Relaxed crystal structures

Na2SrAl4Si4O16 (Iba2), relaxed in r2SCAN:
{"group": "Iba2", "cell": {"a": 8.419, "b": 9.861, "c": 16.752}, "sites": [["Na", "8c", 0.0388, 0.177, 0], ["Sr", "4a", 0, 0, 0.2503], ["Al", "8c", 0.069, 0.3077, 0.3411], ["Al", "8c", 0.2233, 0.4527, 0.0935], ["Si", "8c", 0.0757, 0.2997, 0.6585], ["Si", "8c", 0.237, 0.4476, 0.9062], ["O", "8c", 0.0029, 0.2796, 0.7464], ["O", "8c", 0.0531, 0.354, 0.094], ["O", "8c", 0.078, 0.357, 0.9083], ["O", "8c", 0.1142, 0.1426, 0.3735], ["O", "8c", 0.1196, 0.1457, 0.6304], ["O", "8c", 0.2171, 0.0036, 0.4963], ["O", "8c", 0.2247, 0.4049, 0.6566], ["O", "8c", 0.2263, 0.4234, 0.3459]]}

Si2O3F2 (I-42d), relaxed in r2SCAN:
{"group": "I-42d", "cell": {"a": 12.858, "c": 8.623}, "sites": [["Si", "16e", 0.0214, 0.1696, -0.0092], ["O", "8d", 0.0526, 0.25, 0.125], ["O", "16e", 0.113, 0.0863, 0.9663], ["F", "16e", 1.0077, 0.2308, 0.8346]]}

Si3O4F4 (I-42d), relaxed in r2SCAN:
{"group": "I-42d", "cell": {"a": 17.204, "c": 14.323}, "sites": [["Si", "16e", 0.0209, 0.1267, 0.9885], ["Si", "8d", 0.0898, 0.25, 0.125], ["O", "16e", 0.0362, 0.1939, 0.0638], ["O", "16e", 0.0885, 0.0626, 0.9918], ["F", "16e", 0.0204, 0.1638, 0.8884], ["F", "16e", 0.1437, 0.2003, 0.1902]]}

Si3O4F4 (I-42d), relaxed in r2SCAN:
{"group": "I-42d", "cell": {"a": 8.515, "c": 9.988}, "sites": [["Si", "4a", 0, 0, 0], ["Si", "8d", 0.2224, 0.25, 0.125], ["O", "16e", 0.1167, 0.099, 0.0944], ["F", "16e", 0.332, 0.2142, 0.2476]]}

Si3O4F4 (C2), relaxed in r2SCAN:
{"group": "C2", "cell": {"a": 13.859, "b": 4.942, "c": 5.523, "beta": 118.32}, "sites": [["Si", "2a", 0, 0.721, 0], ["Si", "4c", 0.1776, 0.0085, 0.8902], ["O", "4c", 0.2185, 0.3082, 0.0069], ["O", "4c", 0.0925, 0.904, -0.012], ["F", "4c", 0.1199, 0.0204, 0.5669], ["F", "4c", 0.0532, 0.5298, 0.258]]}

Si3O4F4 (I4/mcm), relaxed in r2SCAN:
{"group": "I4/mcm", "cell": {"a": 8.956, "c": 8.904}, "sites": [["Si", "4b", 0, 0.5, 0.25], ["Si", "8h", 0.1757, 0.6757, 0], ["O", "16l", 0.105, 0.605, 0.1485], ["F", "16k", 0.1503, 0.155, 0]]}

Si3O4F4 (P212121), relaxed in r2SCAN:
{"group": "P2_12_12_1", "cell": {"a": 8.176, "b": 8.385, "c": 9.492}, "sites": [["Si", "4a", 0.0268, 0.2428, 0.1535], ["Si", "4a", 0.2213, 0.9369, 0.1875], ["Si", "4a", 0.232, 0.5276, 0.5019], ["O", "4a", 0.0731, 0.8141, 0.2135], ["O", "4a", 0.0991, 0.6552, 0.4518], ["O", "4a", 0.1123, 0.3884, 0.0713], ["O", "4a", 0.1625, 0.118, 0.2077], ["F", "4a", 0.1361, 0.0991, 0.7934], ["F", "4a", 0.1521, 0.4094, 0.6102], ["F", "4a", 0.2093, 0.5758, 0.8734], ["F", "4a", 0.2124, 0.0848, 0.5336]]}
